Relaxed surfaces of Fe3AlCo (R-3m)

Miller indices refer to the conventional cell with roughly a = 4.0 Å, c = 24.9 Å. A slab's termination, or an adsorbate's site, needn't be the most stable one. Unless it was free, the lattice is the bulk crystal's, which may come from another functional.

A (11-20) slab (12 Al, 12 Co and 36 Fe atoms, net moment 111.3 μB), relaxed in r2SCAN:
60
Lattice="7.0063 0 0 2.3354 8.2955 0 0 0 24.2527" pbc="T T F"
Fe 4.707 1.54 7.014
Al 7.035 2.548 7.011
Al 2.307 5.747 7.011
Fe 4.635 6.755 7.014
Co 2.356 3.33 7.114
Co 6.986 4.965 7.114
Fe 0 0 7.16
Fe 2.325 0.932 7.152
Fe 4.671 4.148 7.188
Fe 7.017 7.363 7.152
Fe 3.503 0 9.071
Fe 5.829 0.893 9.093
Fe 1.159 1.591 9.085
Al 3.506 2.531 9.112
Co 5.843 3.325 9.095
Fe 1.168 4.148 9.094
Co 3.499 4.97 9.095
Al 5.836 5.764 9.112
Fe 8.183 6.705 9.085
Fe 3.512 7.402 9.093
Fe 0 0 11.123
Fe 2.335 0.877 11.114
Fe 4.677 1.577 11.124
Al 7.01 2.548 11.114
Co 2.336 3.322 11.119
Fe 4.671 4.148 11.119
Co 7.006 4.974 11.119
Al 2.332 5.748 11.114
Fe 4.665 6.718 11.124
Fe 7.007 7.418 11.114
Fe 3.503 0 13.13
Fe 5.838 0.877 13.139
Fe 1.173 1.577 13.129
Al 3.506 2.548 13.139
Co 5.839 3.322 13.134
Fe 1.168 4.148 13.134
Co 3.502 4.974 13.134
Al 5.835 5.748 13.139
Fe 8.168 6.718 13.129
Fe 3.504 7.418 13.139
Al 7.009 2.531 15.141
Al 2.332 5.764 15.141
Fe 0 0 15.181
Fe 2.326 0.893 15.16
Fe 4.662 1.591 15.168
Co 2.34 3.325 15.158
Fe 4.671 4.148 15.158
Co 7.002 4.97 15.158
Fe 4.679 6.705 15.168
Fe 7.016 7.402 15.16
Fe 3.503 0 17.093
Fe 5.828 0.932 17.101
Co 5.859 3.33 17.138
Fe 1.168 4.148 17.065
Co 3.483 4.965 17.138
Fe 3.513 7.363 17.101
Fe 1.204 1.54 17.239
Al 3.532 2.548 17.242
Al 5.81 5.747 17.242
Fe 8.138 6.755 17.239

A (0001) slab (4 Al, 4 Co and 12 Fe atoms, net moment 36.1 μB), relaxed in r2SCAN with the first 8 atoms held:
20
Lattice="4.0451 0 0 -2.0225 3.5031 0 0 0 29.7542" pbc="T T F"
Fe 0 0 11.933
Fe 0 2.335 12.815
Fe 2.023 1.168 13.696
Fe 0 0 14.389
Al 0 2.335 15.365
Co 2.023 1.168 16.135
Fe 0 0 16.962
Co 0 2.335 17.789
Al 0 0 7.148
Co 0 2.335 7.913
Fe 2.023 1.168 8.579
Co 0 0 9.532
Al 0 2.335 10.269
Fe 2.023 1.168 11.239
Al 2.023 1.168 18.589
Fe 0 0 19.494
Fe 0 2.335 20.211
Fe 2.023 1.168 21.228
Fe 0 0 21.833
Fe 0 2.335 22.62

A (1 0 -1 10) slab (12 Al, 12 Co and 36 Fe atoms, net moment 110.7 μB), relaxed in r2SCAN:
60
Lattice="4.0451 0 0 0 14.3238 0 0 0 24.4224" pbc="T T F"
Al 2.023 1.562 7.028
Fe 0 8.666 7.03
Al 2.023 7.166 7.122
Fe 0 11.516 7.114
Co 0 2.961 7.21
Co 0 5.788 7.188
Fe 2.023 12.961 7.176
Fe 0 14.316 7.192
Fe 2.023 4.341 7.255
Fe 2.023 10.005 7.282
Fe 0 1.512 9.131
Fe 2.023 11.542 9.098
Fe 2.023 0.061 9.154
Fe 2.023 2.868 9.226
Al 0 4.401 9.158
Co 2.023 5.795 9.177
Fe 0 7.21 9.155
Co 2.023 8.62 9.172
Al 0 10.036 9.213
Fe 0 12.905 9.203
Fe 0 0.077 11.124
Fe 2.023 1.433 11.233
Fe 0 2.901 11.2
Fe 2.023 4.368 11.161
Al 2.023 7.238 11.166
Co 0 8.635 11.195
Fe 2.023 10.058 11.202
Co 0 11.493 11.199
Al 2.023 12.895 11.239
Fe 0 5.728 11.276
Fe 2.023 2.928 13.146
Co 2.023 0.022 13.228
Fe 2.023 5.756 13.223
Fe 0 7.224 13.189
Al 0 10.085 13.184
Co 2.023 11.487 13.224
Fe 0 12.922 13.221
Al 0 1.419 13.256
Fe 0 4.288 13.262
Fe 2.023 8.58 13.299
Co 0 2.862 15.245
Fe 0 5.788 15.197
Fe 2.023 10.076 15.22
Al 2.023 12.944 15.21
Co 0 0.037 15.25
Fe 2.023 1.447 15.268
Al 2.023 4.256 15.265
Fe 2.023 7.145 15.292
Fe 0 8.596 15.269
Fe 0 11.439 15.324
Fe 0 12.975 17.141
Co 2.023 2.868 17.234
Fe 0 4.316 17.167
Co 2.023 5.696 17.212
Fe 2.023 8.665 17.23
Fe 0 10.019 17.247
Al 0 1.491 17.3
Fe 2.023 11.464 17.308
Al 0 7.094 17.395
Fe 2.023 14.314 17.393

A (10-17) slab (10 Al, 10 Co and 30 Fe atoms, net moment 92.8 μB), relaxed in r2SCAN with the first 18 atoms held:
50
Lattice="4.0451 0 0 -2.0225 11.646 0 0 0 26.4032" pbc="T T F"
Co 2.023 10.92 11.064
Al 2.023 0.642 11.356
Fe 0 2.157 11.502
Fe 2.023 3.47 11.847
Fe 0 4.918 12.061
Fe 2.023 6.365 12.274
Fe 0 7.678 12.619
Al 2.023 9.193 12.765
Co 0 10.561 13.057
Fe 0 0.324 13.308
Co 2.023 1.733 13.559
Al 0 3.1 13.851
Fe 2.023 4.616 13.997
Fe 0 5.929 14.343
Fe 2.023 7.376 14.556
Fe 0 8.824 14.769
Fe 2.023 10.137 15.115
Al 2.023 0.006 15.261
Fe 0 0.157 7.197
Fe 2.023 1.571 7.355
Fe 0 2.813 7.638
Al 2.023 4.354 7.717
Co 0 5.672 8.154
Fe 2.023 7.016 8.418
Co 0 8.453 8.616
Al 2.023 9.792 8.826
Fe 0 11.282 8.837
Fe 0 1.009 9.377
Fe 2.023 2.492 9.574
Fe 0 3.917 9.802
Fe 2.023 5.233 10.117
Al 0 6.746 10.31
Co 2.023 8.107 10.574
Fe 0 9.514 10.797
Co 0 1.375 15.586
Fe 2.023 2.784 15.806
Co 0 4.173 16.048
Al 2.023 5.534 16.301
Fe 0 7.05 16.5
Fe 2.023 8.38 16.816
Fe 0 9.814 17.049
Fe 2.023 11.322 17.301
Fe 2.023 1.038 17.615
Al 0 2.477 17.858
Co 2.023 3.826 17.993
Fe 0 5.257 18.197
Co 2.023 6.614 18.46
Al 0 7.934 18.885
Fe 2.023 9.427 18.966
Fe 0 10.785 19.167

A (11-23) slab (12 Al, 12 Co and 36 Fe atoms, net moment 112.4 μB), relaxed in r2SCAN with the first 22 atoms held:
60
Lattice="7.0063 0 0 -1.1677 8.5385 0 0 0 25.7212" pbc="T T F"
Fe 3.503 6.724 10.791
Fe 5.839 7.58 11
Fe 1.168 8.436 11.209
Fe 4.671 0.571 11.373
Al 0 1.52 11.604
Co 2.335 2.268 11.787
Fe 4.671 3.072 11.982
Co 0 3.875 12.178
Al 2.335 4.623 12.361
Fe 4.671 5.572 12.592
Fe 0 6.245 12.756
Fe 2.335 7.101 12.965
Fe 4.671 7.957 13.174
Fe 1.168 0.092 13.338
Al 3.503 1.041 13.569
Co 5.839 1.789 13.752
Fe 1.168 2.592 13.947
Co 3.503 3.396 14.143
Al 5.839 4.144 14.326
Fe 1.168 5.093 14.557
Fe 3.503 5.766 14.721
Fe 5.839 6.622 14.93
Fe 5.655 8.464 7.21
Fe 2.22 0.845 7.368
Fe 4.645 1.45 7.475
Al -0.026 2.466 7.612
Co 2.344 3.174 7.919
Fe 4.649 3.982 8.151
Co -0.048 4.816 8.281
Al 2.295 5.578 8.358
Fe 4.627 6.584 8.555
Fe 0.011 7.178 8.82
Fe 2.368 8.042 8.979
Fe 5.833 0.395 9.287
Fe 1.158 1.066 9.398
Al 3.495 1.967 9.68
Co 5.832 2.767 9.834
Fe 1.155 3.558 10.007
Co 3.493 4.355 10.206
Al 5.827 5.135 10.398
Fe 1.169 6.049 10.607
Fe 1.155 7.481 15.167
Fe 3.501 8.161 15.32
Al 0.013 0.536 15.531
Co 2.347 1.319 15.724
Fe 4.689 2.103 15.907
Co 0.021 2.91 16.089
Al 2.359 3.703 16.243
Fe 4.686 4.613 16.506
Fe 0.02 5.245 16.68
Fe 2.294 6.164 16.942
Fe 4.639 7.026 17.059
Fe 0.04 7.624 17.378
Al 3.54 0.096 17.566
Co 5.887 0.855 17.661
Fe 1.209 1.699 17.773
Co 3.533 2.504 17.996
Al 5.883 3.246 18.234
Fe 1.283 4.156 18.503
Fe 3.592 4.825 18.509

A (10-17) slab (20 Al, 20 Co and 60 Fe atoms, net moment 185.3 μB), relaxed in r2SCAN:
100
Lattice="4.0451 0 0 0 23.292 0 0 0 26.6165" pbc="T T F"
Fe 0 0.18 7.19
Fe 2.023 1.602 7.357
Fe 0 13.125 7.436
Fe 2.023 14.492 7.633
Fe 0 2.844 7.661
Al 2.023 4.384 7.734
Al 0 15.986 7.728
Co 2.023 17.307 8.15
Co 0 5.693 8.194
Fe 0 18.662 8.418
Fe 2.023 7.034 8.452
Co 2.023 20.094 8.611
Co 0 8.458 8.654
Al 2.023 9.799 8.77
Al 0 21.439 8.802
Fe 2.023 22.936 8.81
Fe 0 11.229 8.996
Fe 2.023 12.589 9.29
Fe 0 1.025 9.372
Fe 0 14.102 9.548
Fe 2.023 2.515 9.583
Fe 0 3.93 9.834
Fe 2.023 15.541 9.785
Fe 2.023 5.247 10.146
Fe 0 16.872 10.113
Al 2.023 18.39 10.309
Al 0 6.759 10.358
Co 2.023 8.125 10.608
Co 0 19.757 10.566
Fe 0 9.508 10.831
Fe 2.023 21.165 10.785
Co 2.023 10.908 11.037
Co 0 22.566 11.04
Al 2.023 0.635 11.302
Al 0 12.271 11.347
Fe 2.023 13.755 11.445
Fe 0 2.152 11.52
Fe 0 15.092 11.824
Fe 2.023 3.472 11.874
Fe 0 4.92 12.098
Fe 2.023 16.554 12.059
Fe 2.023 6.374 12.306
Fe 0 18.009 12.265
Fe 2.023 19.34 12.605
Fe 0 7.708 12.662
Al 2.023 9.227 12.817
Al 0 20.853 12.756
Co 0 10.574 13.072
Co 2.023 22.224 13.052
Fe 0 0.324 13.308
Fe 2.023 11.97 13.308
Co 0 13.366 13.544
Co 2.023 1.716 13.564
Al 2.023 14.713 13.8
Al 0 3.087 13.861
Fe 2.023 4.6 14.012
Fe 0 16.232 13.955
Fe 2.023 17.566 14.311
Fe 0 5.931 14.352
Fe 0 19.02 14.518
Fe 2.023 7.386 14.557
Fe 2.023 20.468 14.743
Fe 0 8.848 14.792
Fe 0 21.788 15.096
Fe 2.023 10.185 15.172
Al 2.023 0.013 15.315
Al 0 11.668 15.27
Co 0 1.374 15.576
Co 2.023 13.032 15.58
Fe 2.023 2.775 15.832
Fe 0 14.431 15.786
Co 2.023 15.815 16.009
Co 0 4.182 16.05
Al 2.023 5.549 16.308
Al 0 17.18 16.259
Fe 0 7.068 16.504
Fe 2.023 18.693 16.47
Fe 2.023 8.399 16.831
Fe 0 20.01 16.782
Fe 2.023 21.425 17.034
Fe 0 9.838 17.068
Fe 0 22.915 17.245
Fe 2.023 11.35 17.327
Fe 0 12.711 17.62
Fe 2.023 1.004 17.807
Al 0 2.501 17.814
Al 2.023 14.141 17.847
Co 2.023 3.845 18.006
Co 0 15.482 17.962
Fe 0 5.278 18.199
Fe 2.023 16.906 18.164
Co 0 18.247 18.423
Co 2.023 6.633 18.467
Al 0 7.953 18.889
Al 2.023 19.556 18.882
Fe 2.023 9.448 18.983
Fe 0 21.096 18.955
Fe 0 10.815 19.181
Fe 2.023 22.338 19.26
Fe 0 0.468 19.426
